Relaxed structures from a DFT study of these cases:
- an O vacancy with added Se near the interface of amorphous Al2O3 on amorphous InGaZnO4
- an O vacancy near the interface of amorphous Al2O3 on amorphous InGaZnO4

They can include metastable forms and reference structures, such as a clean host or a free molecule. Learned potentials proposed many of the starting structures, and made any amorphous part.

A periodic cell (Al52Ga20In20O157SeZn20, charge +2), relaxed in r2SCAN:
270
Lattice="11 0 0 0 11 0 0 0 25.6374" pbc="T T T"
O 0.259 9.927 0.249
Ga 8.289 3.742 0.332
O 7.553 9.483 0.252
In 2.562 3.967 0.528
Zn 6.96 0.259 0.747
Zn 3.549 0.565 0.726
O 5.671 7.192 0.667
Ga 5.689 5.311 1.081
O 8.951 5.335 1.076
In 3.558 7.513 1.134
In 9.395 9.101 1.063
O 5.856 3.251 1.191
In 10.928 6.153 1.165
O 1.38 7.734 1.171
O 3.838 5.384 1.378
O 9.103 2.677 1.631
O 3.103 2.215 1.703
Zn 0.01 2.921 1.687
O 3.299 9.895 1.718
O 0.407 0.984 1.762
Zn 1.429 9.664 1.845
O 0.929 4.533 2.191
O 5.807 0.321 2.42
O 8.737 10.645 2.438
O 9.632 7.55 2.541
Ga 5.76 2.159 2.591
O 6.399 5.607 2.863
Zn 8.432 5.83 2.921
Ga 10.31 0.345 3.069
O 4.293 7.741 3.124
Ga 2.851 2.082 3.494
Zn 8.857 2.938 3.521
O 0.338 9.757 3.481
In 4.237 9.935 3.576
O 7.14 2.185 3.831
O 1.065 6.758 3.788
O 4.596 2.759 3.925
Zn 4.967 4.77 3.953
Ga 1.33 4.915 4
Ga 10.71 7.992 3.977
In 7.346 10.971 4.131
O 9.39 4.622 4.238
O 1.551 3.047 4.283
Zn 2.894 7.154 4.339
In 6.055 7.386 4.282
O 2.93 0.505 4.461
O 10.059 1.502 4.475
O 3.199 5.214 4.621
O 5.986 9.452 4.555
O 7.944 6.979 5.007
Zn 1.492 10.166 5.011
O 2.945 8.919 5.129
O 8.742 10.091 5.447
Ga 5.841 2.546 5.468
O 6.222 4.37 5.505
Zn 0.187 2.932 5.652
O 10.677 8.193 5.78
O 6.663 0.991 5.948
In 8.334 5.08 5.941
O 0.877 4.925 5.977
O 5.039 6.918 6.103
In 9.742 0.571 6.449
In 2.831 4.169 6.489
Zn 2.93 0.994 6.568
O 4.273 2.484 6.598
In 8.678 8.302 6.586
Zn 0.327 6.596 6.731
O 0.746 10.79 6.675
In 3.922 8.425 6.921
O 9.826 2.642 7.047
O 1.637 2.469 7.073
Zn 5.725 5.488 7.291
O 4.173 10.568 7.303
O 9.432 6.383 7.378
O 1.801 7.766 7.555
In 6.408 10.907 7.66
O 7.489 4.465 7.764
O 7.06 8.899 7.796
Ga 0.805 9.341 7.81
O 4.121 4.618 8.096
O 8.466 0.478 8.151
In 8.16 2.619 8.512
Ga 4.511 2.758 8.512
O 6.161 1.913 8.621
O 10.116 9.132 8.584
In 0.337 2.995 8.696
Zn 8.583 5.566 8.984
O 4.23 8.472 9.028
O 6.018 6.226 9.184
O 1.988 9.851 9.239
Ga 3.906 10.402 9.192
O 3.445 1.328 9.387
Zn 2.355 7.802 9.532
O 10.907 1.194 9.639
O 9.547 3.885 9.602
In 6.334 8.241 9.637
O 1.958 3.805 9.73
O 5.731 10.469 9.842
Ga 10.007 7.963 10.05
In 9.318 10.969 9.998
Zn 1.568 0.462 10.119
Ga 4.76 5.293 10.135
O 0.557 7.035 10.151
O 8.383 7.077 10.23
O 4.729 3.442 10.353
Zn 6.153 1.395 10.555
O 8.11 1.623 10.621
O 3.261 6.412 10.644
Ga 3.055 2.713 10.944
In 1.369 5.372 11.06
O 9.765 9.389 11.278
In 9.4 2.938 11.644
O 2.126 1.274 11.717
O 0.291 3.67 11.806
O 3.366 9.292 11.792
O 5.483 5.915 11.897
Zn 7.557 6.279 11.906
Ga 4.286 7.507 11.895
O 5.939 8.496 11.921
O 5.182 1.182 12.194
Zn 5.031 10.292 12.232
O 2.92 3.897 12.41
O 8.261 4.534 12.488
O 10.081 1.182 12.807
Ga 9.804 8.84 13.048
Ga 0.91 1.075 13.065
Al 1.316 3.84 13.217
O 8.284 7.683 13.208
Zn 4.257 5.012 13.274
O 1.265 5.592 13.272
O 0.569 8.162 13.251
Ga 2.303 9.05 13.305
O 3.448 7.302 13.489
Ga 5.78 1.933 13.712
O 5.621 3.761 13.815
Ga 6.685 8.427 13.77
Al 7.36 4.036 13.906
O 7.643 2.248 13.975
O 1.43 10.601 13.965
O 6.225 10.18 14.061
O 1.238 2.449 14.235
Al 0.724 6.796 14.403
O 9.467 9.863 14.523
Se 10.075 4.34 14.596
In 9.168 0.973 14.751
O 7.361 5.446 15.013
O 3.083 9.175 15.09
O 5.775 7.578 15.247
O 4.158 5.666 15.343
Al 3.67 7.488 15.317
O 5.188 1.388 15.405
O 10.296 7.189 15.389
O 1.962 6.679 15.633
Al 1.908 10.349 15.725
Al 6.101 10.871 15.689
Al 8.798 6.279 15.834
O 2.931 3.41 15.895
Al 5.812 5.703 15.903
Al 9.859 8.851 15.941
Al 1.249 2.457 16.051
O 0.3 4.169 16.102
Al 2.621 5.108 16.133
O 7.753 0.226 16.239
O 2.126 0.959 16.337
O 10.392 1.833 16.297
O 8.277 8.03 16.331
Al 4.486 2.714 16.446
O 0.401 9.607 16.431
O 5.679 4.037 16.753
O 5.514 9.653 16.804
Al 9.659 3.396 16.917
Al 6.611 8.166 16.947
O 8.835 5.055 17.19
O 7.972 2.725 17.31
O 3.867 7.601 17.287
O 6.54 6.336 17.446
Al 7.19 4.284 17.664
O 2.683 10.099 17.678
Al 7.84 1.048 17.813
O 2.432 5.196 17.873
Al 4.161 9.241 17.857
O 4.192 1.906 17.967
O 1.392 2.566 18.061
Al 2.546 0.999 18.175
Al 0.909 9.527 18.151
Al 2.693 6.851 18.406
O 10.186 3.403 18.643
O 1.316 7.88 18.593
O 6.406 0.475 18.66
Al 1.122 4.274 18.732
O 6.804 8.488 18.719
O 10.175 9.045 18.703
O 9.3 0.753 18.779
O 0.856 0.181 18.887
Al 10.848 1.741 18.866
O 0.037 5.663 18.917
Al 7.172 6.76 19.181
Al 9.379 4.99 19.33
Al 10.644 7.374 19.34
O 7.43 4.672 19.376
O 8.899 6.766 19.414
Al 5.047 1.46 19.51
O 4.534 9.273 19.636
Al 9.443 10.258 19.738
Al 6.353 9.92 19.825
O 3.277 0.817 19.921
O 3.431 6.696 19.994
O 1.879 4.206 20.389
O 5.917 6.349 20.37
O 5.933 2.751 20.481
O 0.457 1.879 20.56
O 7.947 10.197 20.569
Al 0.986 0.145 20.799
Al 6.117 4.58 20.824
Al 4.827 7.72 20.79
O 5.514 0.298 20.906
O 2.035 9.689 20.868
O 9.756 4.657 21.034
Al 3.737 10.397 20.999
Al 2.938 5.447 21.128
O 0.087 7.406 21.057
O 10.419 10.382 21.152
O 6.196 8.735 21.466
Al 1.318 2.98 21.561
O 4.362 4.539 21.678
Al 6.562 1.614 21.849
Al 1.636 8.131 21.821
Al 0.046 5.742 21.907
O 3.607 8.251 22.038
O 1.829 6.263 22.221
Al 7.559 9.592 22.186
O 8.225 2.315 22.281
O 7.153 4.836 22.328
Al 8.816 4.154 22.449
O 1.017 0.412 22.601
O 2.701 2.419 22.551
O 0.483 3.989 22.695
O 3.857 10.897 22.81
Al 10.588 10.224 22.935
O 6.959 0.085 23.043
Al 4.137 3.348 22.97
O 9.039 9.064 23.034
O 5.592 2.364 23.169
O 9.774 5.911 23.171
O 0.744 8.823 23.31
Al 2.477 0.826 23.369
O 4.997 6.434 23.606
Al 6.553 5.761 23.727
Al 4.133 7.913 23.674
Al 9.262 7.448 23.806
Al 5.335 10.829 23.802
Al 8.682 1.702 23.9
O 9.989 0.532 24.221
O 9.306 3.515 24.22
O 7.556 7.163 24.217
O 5.357 9.118 24.274
Al 0.084 3.954 24.374
O 4.054 3.475 24.732
O 2.83 8.076 24.821
O 2.147 0.544 25.03
Al 1.038 8.396 25.048
Al 5.711 2.643 25.056
O 6.683 4.605 25.104
O 7.497 1.949 25.222
O 0.995 5.176 25.231
Al 6.547 8.223 25.23
O 5.196 0.808 25.291
O 10.253 7.672 25.267
O 0.59 2.6 25.382
Al 0.434 0.767 25.534

A periodic cell (Al52Ga20In20O157SeZn20, charge +3, net moment 1 μB), relaxed in r2SCAN:
270
Lattice="11 0 0 0 11 0 0 0 25.6374" pbc="T T T"
Ga 8.223 3.715 0.101
O 7.573 9.465 0.249
O 0.261 9.91 0.229
In 2.575 3.993 0.498
O 5.696 7.177 0.63
Zn 6.775 0.137 0.715
Zn 3.495 0.567 0.709
O 8.986 5.214 1.109
Ga 5.685 5.303 1.097
In 3.595 7.548 1.097
O 1.411 7.73 1.14
In 9.414 9.103 1.108
O 5.831 3.233 1.17
In 0.007 6.149 1.216
O 3.835 5.412 1.343
O 3.011 2.239 1.634
Zn 0.066 2.889 1.623
O 9.095 3.014 1.618
O 3.364 9.812 1.591
O 0.259 0.974 1.686
Zn 1.488 9.666 1.797
O 0.924 4.481 2.231
O 5.728 0.33 2.324
O 9.702 7.493 2.545
Ga 5.871 2.136 2.586
O 8.82 10.532 2.603
O 6.432 5.589 2.862
Zn 8.457 5.836 2.982
Ga 10.401 0.296 3.149
O 4.382 7.746 3.103
Ga 2.931 2.08 3.445
O 0.463 9.732 3.475
In 4.383 9.934 3.457
Zn 8.924 2.893 3.592
O 1.15 6.725 3.723
O 7.246 2.043 3.798
O 4.674 2.735 3.891
Zn 5.032 4.755 4.016
Ga 1.384 4.873 4.014
Ga 10.827 7.974 3.961
O 3.015 0.407 4.133
O 9.367 4.611 4.243
Zn 2.958 7.166 4.31
In 6.125 7.395 4.279
In 7.554 10.971 4.347
O 10.142 1.542 4.439
O 1.726 3.023 4.4
O 6.136 9.465 4.489
O 3.255 5.235 4.631
Zn 1.701 10.24 4.94
O 8.021 6.988 4.989
O 3.083 8.902 5.14
Ga 5.764 2.46 5.517
O 6.246 4.252 5.522
Zn 0.172 2.783 5.65
O 10.796 8.173 5.763
O 8.907 10.214 5.776
O 0.844 4.853 5.908
In 8.3 5.059 5.938
O 6.669 0.982 6.04
O 5.212 6.861 6.141
In 2.802 4.08 6.422
O 4.176 2.37 6.591
In 8.767 8.288 6.62
Zn 0.362 6.515 6.668
O 1.049 10.77 6.691
In 4.089 8.39 6.894
In 9.961 0.418 7.093
Zn 2.802 0.941 7.056
O 9.746 2.549 7.097
O 1.533 2.505 7.174
O 9.482 6.344 7.323
Zn 5.72 5.444 7.408
O 4.259 10.491 7.398
O 1.952 7.577 7.491
Ga 1.005 9.164 7.622
O 7.466 4.523 7.791
O 7.049 8.84 7.799
In 6.451 10.881 7.761
O 4.085 4.563 8.059
O 10.282 9.105 8.317
O 8.387 0.428 8.528
Ga 4.46 2.758 8.501
In 8.09 2.652 8.563
O 6.096 1.921 8.663
In 0.227 3.079 8.744
Zn 8.667 5.584 8.953
O 4.3 8.328 9.03
O 3.349 1.292 9.244
O 2.051 9.715 9.205
O 10.878 1.034 9.259
Ga 3.93 10.239 9.268
O 6.064 6.103 9.462
Zn 2.449 7.625 9.462
O 9.5 3.93 9.612
In 6.366 8.175 9.654
O 1.851 3.86 9.79
Zn 1.539 0.408 9.896
Ga 10.165 8.154 9.889
O 8.531 7.255 10.029
O 5.686 10.415 9.986
O 0.601 7.063 10.139
O 4.612 3.38 10.425
Ga 4.784 5.219 10.381
In 9.327 0.317 10.477
Zn 6.033 1.458 10.592
O 7.959 1.887 10.719
O 3.288 6.347 10.763
Ga 2.899 2.728 10.923
In 1.276 5.392 11.139
O 9.87 9.451 11.222
O 2.017 1.223 11.545
O 0.049 3.68 11.817
Zn 8.207 6.602 11.768
O 3.45 9.285 11.803
In 9.107 3.06 11.981
Ga 4.26 7.462 12.01
O 5.97 8.301 11.973
O 7.975 4.804 12.243
Zn 5.128 10.267 12.217
O 5.228 1.169 12.282
O 5.316 5.727 12.286
O 2.656 3.845 12.441
O 10.06 0.995 12.514
Ga 0.874 1.003 12.934
Ga 9.908 8.993 13.023
Al 1.043 3.803 13.249
O 8.394 7.837 13.21
O 0.577 8.191 13.242
Al 6.607 4.91 13.294
O 1.041 5.558 13.347
Ga 2.334 9.07 13.287
Zn 3.887 4.806 13.511
O 3.272 7.321 13.517
Ga 6.013 1.968 13.709
O 7.86 2.19 13.697
Ga 6.697 8.379 13.804
O 5.5 3.704 13.854
O 1.418 10.597 13.911
O 6.271 10.14 14.043
O 0.994 2.342 14.176
Al 0.674 6.869 14.432
O 9.513 9.928 14.537
Se 9.896 4.296 14.723
In 9.16 0.974 14.762
O 7.19 5.638 14.836
O 3.089 9.23 15.091
O 5.651 7.613 15.248
O 4.032 5.67 15.34
Al 3.592 7.519 15.338
O 5.282 1.42 15.374
O 10.214 7.188 15.389
O 1.891 6.758 15.668
Al 1.871 10.359 15.689
Al 6.086 10.861 15.654
O 2.887 3.398 15.778
Al 8.672 6.304 15.78
O 0.471 4.267 15.874
Al 5.698 5.74 15.921
Al 1.196 2.458 16
Al 9.809 8.861 15.954
Al 2.402 5.088 16.074
O 7.735 0.218 16.233
O 2.07 0.969 16.295
O 10.345 1.876 16.339
O 8.177 8.073 16.255
Al 4.459 2.721 16.364
O 0.381 9.597 16.397
O 5.596 4.085 16.733
O 5.473 9.686 16.798
Al 9.445 3.36 16.911
Al 6.534 8.192 16.941
O 8.678 5.062 17.14
O 7.817 2.704 17.34
O 3.841 7.623 17.282
O 6.472 6.368 17.431
Al 7.074 4.292 17.677
O 2.64 10.12 17.661
Al 7.761 1.02 17.814
O 2.378 5.189 17.828
Al 4.117 9.269 17.843
O 4.143 1.916 17.898
O 1.339 2.586 18.016
Al 2.501 1.012 18.13
Al 0.883 9.526 18.12
Al 2.66 6.843 18.367
O 10.088 3.408 18.584
O 1.28 7.874 18.558
O 10.126 9.035 18.634
O 6.335 0.456 18.66
Al 1.088 4.278 18.706
O 6.772 8.506 18.707
O 0.803 0.19 18.844
O 9.24 0.747 18.751
Al 10.79 1.749 18.801
O 10.975 5.646 18.872
Al 7.136 6.779 19.165
Al 9.325 4.989 19.335
Al 10.613 7.365 19.298
O 7.372 4.693 19.372
O 8.862 6.768 19.393
Al 4.98 1.464 19.457
O 4.5 9.29 19.624
Al 9.402 10.243 19.692
Al 6.311 9.927 19.824
O 3.256 0.813 19.875
O 3.402 6.693 19.958
O 5.862 2.78 20.407
O 1.845 4.209 20.354
O 5.887 6.376 20.361
O 0.408 1.891 20.509
O 7.916 10.192 20.55
Al 0.926 0.153 20.757
Al 6.062 4.609 20.8
Al 4.785 7.73 20.766
O 1.981 9.697 20.826
O 5.495 0.323 20.92
O 9.707 4.638 21.034
O 0.074 7.394 21.004
Al 3.677 10.385 20.976
Al 2.905 5.448 21.098
O 10.379 10.359 21.106
Al 1.28 2.978 21.525
O 6.152 8.761 21.459
Al 6.486 1.67 21.741
O 4.328 4.539 21.653
Al 1.602 8.125 21.786
Al 0.028 5.742 21.894
O 3.572 8.286 21.998
O 8.158 2.252 22.222
O 1.817 6.275 22.194
Al 7.555 9.557 22.156
O 7.115 4.8 22.297
Al 8.751 4.042 22.403
O 2.671 2.401 22.499
O 0.967 0.407 22.563
O 0.487 4.001 22.667
O 3.811 10.887 22.78
Al 4.099 3.332 22.928
Al 10.562 10.187 22.889
O 9.022 9.035 22.995
O 7.034 0.083 23.093
O 5.549 2.322 23.123
O 9.846 5.969 23.178
Al 2.428 0.821 23.338
O 0.709 8.8 23.286
O 5.004 6.47 23.526
Al 4.124 7.937 23.629
Al 6.542 5.768 23.682
Al 5.306 10.84 23.739
Al 8.408 1.34 23.765
Al 9.281 7.454 23.815
O 9.243 3.613 24.138
O 9.893 0.438 24.157
O 7.567 7.143 24.198
O 5.374 9.132 24.234
Al 0.018 3.971 24.332
O 4.035 3.474 24.686
O 2.824 8.072 24.771
O 2.093 0.561 24.999
Al 5.652 2.621 25.043
Al 1.033 8.383 25.027
O 6.642 4.618 25.071
O 5.146 0.801 25.233
O 7.468 1.93 25.183
Al 6.56 8.216 25.195
O 0.449 2.567 25.305
O 0.975 5.132 25.252
O 10.231 7.654 25.311
Al 0.355 0.747 25.467

A periodic cell (Al52Ga20In20O157SeZn20, charge +3, net moment 1 μB), relaxed in r2SCAN:
270
Lattice="11 0 0 0 11 0 0 0 25.6374" pbc="T T T"
Ga 8.252 3.727 0.072
O 7.581 9.454 0.231
O 0.306 9.975 0.235
In 2.579 4 0.465
O 5.725 7.168 0.625
Zn 3.49 0.61 0.723
Zn 6.83 0.127 0.784
O 9.005 5.245 1.105
Ga 5.694 5.296 1.077
In 3.62 7.551 1.087
In 9.434 9.159 1.082
O 5.815 3.231 1.158
O 1.449 7.785 1.166
O 3.847 5.41 1.333
In 0.031 6.212 1.259
Zn 0.049 2.985 1.578
O 9.08 3.056 1.619
O 3.352 9.883 1.625
O 0.247 1.065 1.682
O 3.013 2.273 1.66
Zn 1.477 9.704 1.831
O 0.91 4.541 2.25
O 5.789 0.334 2.43
O 8.746 10.676 2.445
Ga 5.827 2.177 2.59
O 9.649 7.556 2.554
O 6.419 5.593 2.849
Zn 8.438 5.878 2.987
Ga 10.333 0.356 3.088
O 4.325 7.756 3.09
Ga 2.869 2.119 3.467
O 0.373 9.792 3.467
In 4.267 9.949 3.521
Zn 8.893 2.961 3.578
O 1.063 6.784 3.738
O 7.218 2.144 3.787
O 4.628 2.766 3.895
Zn 4.981 4.785 3.967
Ga 1.346 4.939 4.026
Ga 10.735 8.036 3.994
O 2.927 0.465 4.216
In 7.362 10.977 4.154
O 9.396 4.65 4.261
Zn 2.894 7.191 4.282
In 6.055 7.397 4.284
O 1.655 3.084 4.389
O 10.106 1.542 4.471
O 6.01 9.456 4.529
O 3.217 5.266 4.617
O 7.951 6.977 4.99
Zn 1.584 10.27 4.991
O 2.962 8.93 5.106
Ga 5.748 2.529 5.504
O 6.207 4.332 5.507
O 8.783 10.129 5.458
Zn 0.174 2.977 5.665
O 10.681 8.215 5.796
O 6.609 0.993 5.932
O 0.864 4.96 5.959
In 8.316 5.077 5.961
O 5.071 6.925 6.11
In 9.773 0.604 6.482
In 2.809 4.159 6.458
O 4.184 2.448 6.603
In 8.674 8.322 6.589
O 0.814 10.826 6.681
Zn 0.302 6.602 6.751
In 3.91 8.416 6.903
Zn 2.78 1.004 6.989
O 9.771 2.679 7.031
O 1.549 2.538 7.143
Zn 5.705 5.495 7.305
O 4.141 10.545 7.319
O 9.407 6.391 7.383
O 1.799 7.754 7.536
In 6.371 10.911 7.655
O 7.454 4.476 7.771
O 7.043 8.908 7.786
Ga 0.798 9.325 7.774
O 8.436 0.489 8.141
O 4.097 4.616 8.078
In 8.12 2.626 8.511
Ga 4.483 2.777 8.516
O 10.103 9.138 8.542
O 6.122 1.917 8.618
In 0.272 3.053 8.752
Zn 8.533 5.583 8.993
O 4.222 8.438 9.021
O 6.003 6.207 9.206
O 1.965 9.829 9.233
Ga 3.889 10.349 9.216
O 3.363 1.305 9.271
Zn 2.336 7.778 9.511
O 10.884 1.183 9.573
O 9.487 3.9 9.62
In 6.326 8.231 9.631
O 1.925 3.846 9.745
O 5.706 10.465 9.841
Ga 9.985 7.98 10.021
In 9.29 10.987 9.996
Zn 1.535 0.454 10.092
O 0.523 7.033 10.116
Ga 4.731 5.289 10.15
O 8.354 7.105 10.221
O 4.667 3.427 10.356
Zn 6.126 1.385 10.555
O 8.079 1.631 10.616
O 3.234 6.411 10.647
Ga 2.984 2.755 10.954
In 1.328 5.401 11.081
O 9.752 9.399 11.256
O 2.103 1.278 11.683
In 9.352 2.939 11.672
O 0.255 3.657 11.794
O 3.358 9.296 11.777
O 5.453 5.902 11.903
Zn 7.533 6.286 11.902
Ga 4.267 7.503 11.891
O 5.925 8.48 11.917
O 5.162 1.172 12.191
Zn 5.024 10.281 12.246
O 2.872 3.909 12.434
O 8.228 4.543 12.489
O 10.061 1.173 12.794
Ga 0.894 1.077 13.048
Ga 9.786 8.849 13.028
Al 1.256 3.847 13.223
O 8.273 7.685 13.196
O 0.551 8.175 13.239
Zn 4.234 4.999 13.279
O 1.201 5.602 13.254
Ga 2.29 9.053 13.289
O 3.416 7.305 13.479
Ga 5.763 1.924 13.707
O 5.597 3.749 13.82
Ga 6.673 8.415 13.767
Al 7.334 4.034 13.906
O 1.419 10.605 13.947
O 7.629 2.244 13.957
O 6.206 10.168 14.054
O 1.21 2.443 14.23
Al 0.705 6.812 14.394
O 9.449 9.863 14.511
Se 10.053 4.325 14.607
In 9.151 0.97 14.749
O 7.339 5.439 15.014
O 3.06 9.171 15.083
O 5.758 7.571 15.244
O 4.14 5.658 15.332
Al 3.65 7.483 15.305
O 5.173 1.379 15.402
O 10.276 7.183 15.377
O 1.943 6.667 15.618
Al 1.878 10.338 15.709
Al 6.083 10.861 15.681
Al 8.783 6.266 15.829
O 2.908 3.396 15.895
Al 5.791 5.694 15.905
Al 9.836 8.844 15.923
Al 1.226 2.442 16.048
O 0.273 4.154 16.113
Al 2.604 5.098 16.121
O 7.733 0.214 16.235
O 2.097 0.942 16.335
O 10.37 1.82 16.306
O 8.26 8.021 16.321
Al 4.465 2.702 16.443
O 0.379 9.592 16.425
O 5.655 4.029 16.761
O 5.503 9.646 16.803
Al 9.639 3.382 16.933
Al 6.597 8.159 16.937
O 8.819 5.042 17.182
O 7.95 2.707 17.307
O 3.856 7.593 17.272
O 6.527 6.326 17.447
Al 7.18 4.269 17.656
O 2.66 10.077 17.679
Al 7.821 1.03 17.809
Al 4.146 9.232 17.845
O 2.416 5.189 17.86
O 4.159 1.875 17.956
O 1.365 2.549 18.062
Al 0.891 9.501 18.146
Al 2.519 0.966 18.167
Al 2.691 6.84 18.392
O 1.299 7.847 18.585
O 6.39 0.452 18.673
O 10.145 3.38 18.67
Al 1.131 4.254 18.73
O 6.817 8.48 18.711
O 10.165 9.017 18.71
O 9.279 0.734 18.778
O 0.836 0.163 18.885
Al 10.828 1.725 18.867
O 0.033 5.618 18.987
Al 7.178 6.754 19.163
Al 10.638 7.347 19.349
O 7.426 4.631 19.377
Al 9.368 4.957 19.386
O 8.896 6.734 19.426
Al 5.002 1.41 19.488
O 4.543 9.253 19.623
Al 9.435 10.239 19.73
Al 6.356 9.898 19.82
O 3.279 0.748 19.92
O 3.461 6.679 19.966
O 5.881 2.731 20.434
O 1.923 4.173 20.36
O 5.934 6.333 20.357
O 0.45 1.867 20.565
O 7.945 10.181 20.578
Al 0.971 0.13 20.792
Al 6.094 4.566 20.779
Al 4.842 7.698 20.764
O 5.523 0.262 20.938
O 1.993 9.654 20.85
Al 3.705 10.303 21.019
O 9.695 4.656 21.127
Al 2.961 5.427 21.093
O 0.073 7.385 21.064
O 10.404 10.37 21.147
Al 1.344 2.968 21.542
O 6.212 8.704 21.459
Al 6.489 1.604 21.748
O 4.377 4.518 21.661
Al 1.618 8.11 21.809
Al 0.091 5.727 21.922
O 3.639 8.317 21.991
O 8.17 2.155 22.22
O 1.891 6.286 22.176
Al 7.592 9.512 22.17
O 7.124 4.738 22.296
Al 8.706 3.896 22.368
O 2.731 2.37 22.489
O 1.015 0.372 22.601
O 0.588 4.021 22.669
O 3.846 10.863 22.829
Al 4.146 3.305 22.925
Al 10.599 10.18 22.917
O 9.064 9.011 23.021
O 7.056 0.03 23.128
O 5.577 2.266 23.145
O 0.742 8.792 23.317
Al 2.471 0.822 23.354
O 10.132 5.983 23.372
O 5.049 6.469 23.52
Al 4.162 7.933 23.625
Al 6.577 5.741 23.666
Al 8.392 1.256 23.781
Al 5.334 10.817 23.792
Al 9.367 7.442 23.852
O 9.232 3.672 24.094
O 9.913 0.438 24.172
O 7.637 7.098 24.186
O 5.414 9.104 24.24
Al 10.99 4.174 24.294
O 4.064 3.457 24.681
O 2.865 8.09 24.778
O 2.106 0.674 25.02
Al 5.675 2.598 25.052
O 6.657 4.608 25.07
Al 1.074 8.419 25.055
O 7.496 1.927 25.185
Al 6.605 8.179 25.176
O 5.185 0.776 25.294
O 0.408 2.684 25.275
O 1.031 5.213 25.292
O 10.261 7.709 25.37
Al 0.361 0.84 25.456
